Relaxed crystal structures

KBaLaWO6 (F-43m), relaxed in r2SCAN:
{"group": "F-43m", "cell": {"a": 8.591}, "sites": [["K", "4a", 0, 0, 0], ["Ba", "4b", 0.5, 0.5, 0.5], ["La", "4c", 0.25, 0.25, 0.25], ["W", "4d", 0.75, 0.75, 0.75], ["O", "24g", 0.526, 0.25, 0.25]]}

K2La2Ti3O10 (I4/mmm), relaxed in r2SCAN:
{"group": "I4/mmm", "cell": {"a": 3.881, "c": 29.712}, "sites": [["K", "4e", 0, 0, 0.2922], ["La", "4e", 0, 0, 0.4282], ["Ti", "2a", 0, 0, 0], ["Ti", "4e", 0, 0, 0.1409], ["O", "4c", 0, 0.5, 0], ["O", "4e", 0, 0, 0.0645], ["O", "8g", 0, 0.5, 0.1275], ["O", "4e", 0, 0, 0.1995]]}

KLaO2 (R-3m), relaxed in r2SCAN:
{"group": "R-3m", "cell": {"a": 3.717, "c": 18.653}, "sites": [["K", "3a", 0, 0, 0], ["La", "3b", 0, 0, 0.5], ["O", "6c", 0, 0, 0.2311]]}

KLa2IrO6 (P21/c), relaxed in r2SCAN:
{"group": "P2_1/n", "cell": {"a": 5.671, "b": 6.238, "c": 8.485, "beta": 89.03}, "sites": [["La", "4e", 0.9836, 0.0511, 0.2364], ["K", "2c", 0, 0.5, 0], ["Ir", "2b", 0.5, 0, 0], ["O", "4e", 0.3629, 0.8984, 0.2064], ["O", "4e", 0.6486, 0.2545, 0.1071], ["O", "4e", 0.2134, 0.1541, 0.9667]]}

KNaLaNbO5 (P4/nmm), relaxed in r2SCAN:
{"group": "P4/nmm", "origin": 2, "cell": {"a": 5.796, "c": 8.271}, "sites": [["La", "2a", 0.75, 0.25, 0], ["K", "2b", 0.75, 0.25, 0.5], ["Nb", "2c", 0.25, 0.25, 0.247], ["Na", "2c", 0.25, 0.25, 0.7414], ["O", "2c", 0.25, 0.25, 0.4687], ["O", "8j", 0.0216, 0.0216, 0.1762]]}

RbKLaNbO5 (P4/nmm), relaxed in r2SCAN:
{"group": "P4/nmm", "origin": 2, "cell": {"a": 5.932, "c": 8.911}, "sites": [["La", "2a", 0.75, 0.25, 0], ["Rb", "2b", 0.75, 0.25, 0.5], ["Nb", "2c", 0.25, 0.25, 0.2262], ["K", "2c", 0.25, 0.25, 0.7258], ["O", "2c", 0.25, 0.25, 0.4346], ["O", "8j", 0.0281, 0.0281, 0.1595]]}

K2LaNbO5 (P4/nmm), relaxed in r2SCAN:
{"group": "P4/nmm", "origin": 2, "cell": {"a": 5.897, "c": 8.916}, "sites": [["La", "2a", 0.75, 0.25, 0], ["K", "2b", 0.75, 0.25, 0.5], ["Nb", "2c", 0.25, 0.25, 0.2279], ["K", "2c", 0.25, 0.25, 0.7243], ["O", "2c", 0.25, 0.25, 0.4368], ["O", "8j", 0.0276, 0.0276, 0.16]]}

KBaLaTeO6 (P21), relaxed in r2SCAN:
{"group": "P2_1", "cell": {"a": 5.89, "b": 6.225, "c": 8.622, "beta": 89.62}, "sites": [["La", "2a", 0.7388, 0.05, -0.0027], ["Ba", "2a", 0.7663, 0.9432, 0.5017], ["K", "2a", 0.7358, 0.4912, 0.7387], ["Te", "2a", 0.2388, -0.0143, 0.7682], ["O", "2a", 0.13, 0.9302, 0.9801], ["O", "2a", 0.3331, 0.0326, 0.5577], ["O", "2a", 0.3948, 0.245, 0.8378], ["O", "2a", 0.1026, 0.7147, 0.7126], ["O", "2a", 0.9594, 0.1383, 0.7368], ["O", "2a", 0.5109, 0.8277, 0.823]]}

KBaLaTiO5 (P4/nmm), relaxed in r2SCAN:
{"group": "P4/nmm", "origin": 2, "cell": {"a": 6.028, "c": 7.853}, "sites": [["La", "2a", 0.75, 0.25, 0], ["Ba", "2b", 0.75, 0.25, 0.5], ["Ti", "2c", 0.25, 0.25, 0.2454], ["K", "2c", 0.25, 0.25, 0.7885], ["O", "2c", 0.25, 0.25, 0.4759], ["O", "8j", 0.0331, 0.0331, 0.1822]]}

KBaLaTiO5 (P4/n), relaxed in r2SCAN:
{"group": "P4/n", "origin": 2, "cell": {"a": 6.112, "c": 7.773}, "sites": [["La", "2a", 0.75, 0.25, 0], ["Ba", "2b", 0.75, 0.25, 0.5], ["Ti", "2c", 0.25, 0.25, 0.2542], ["K", "2c", 0.25, 0.25, 0.8006], ["O", "2c", 0.25, 0.25, 0.4832], ["O", "8g", 0.0818, 0.9924, 0.1941]]}

KBaLaVO5 (P4/n), relaxed in r2SCAN:
{"group": "P4/n", "origin": 2, "cell": {"a": 6.081, "c": 7.596}, "sites": [["La", "2a", 0.75, 0.25, 0], ["Ba", "2b", 0.75, 0.25, 0.5], ["V", "2c", 0.25, 0.25, 0.2639], ["K", "2c", 0.25, 0.25, 0.8161], ["O", "2c", 0.25, 0.25, 0.4888], ["O", "8g", 0.075, 1.0011, 0.196]]}

KTlLaNbO5 (P4/nmm), relaxed in r2SCAN:
{"group": "P4/nmm", "origin": 2, "cell": {"a": 5.897, "c": 8.967}, "sites": [["La", "2a", 0.75, 0.25, 0], ["Tl", "2b", 0.75, 0.25, 0.5], ["Nb", "2c", 0.25, 0.25, 0.2266], ["K", "2c", 0.25, 0.25, 0.7238], ["O", "2c", 0.25, 0.25, 0.4359], ["O", "8j", 0.0282, 0.0282, 0.1585]]}

RbKLaSbO5 (P4/nmm), relaxed in r2SCAN:
{"group": "P4/nmm", "origin": 2, "cell": {"a": 5.982, "c": 8.885}, "sites": [["La", "2a", 0.75, 0.25, 0], ["Rb", "2b", 0.75, 0.25, 0.5], ["Sb", "2c", 0.25, 0.25, 0.2228], ["K", "2c", 0.25, 0.25, 0.7211], ["O", "2c", 0.25, 0.25, 0.4358], ["O", "8j", 0.0271, 0.0271, 0.161]]}
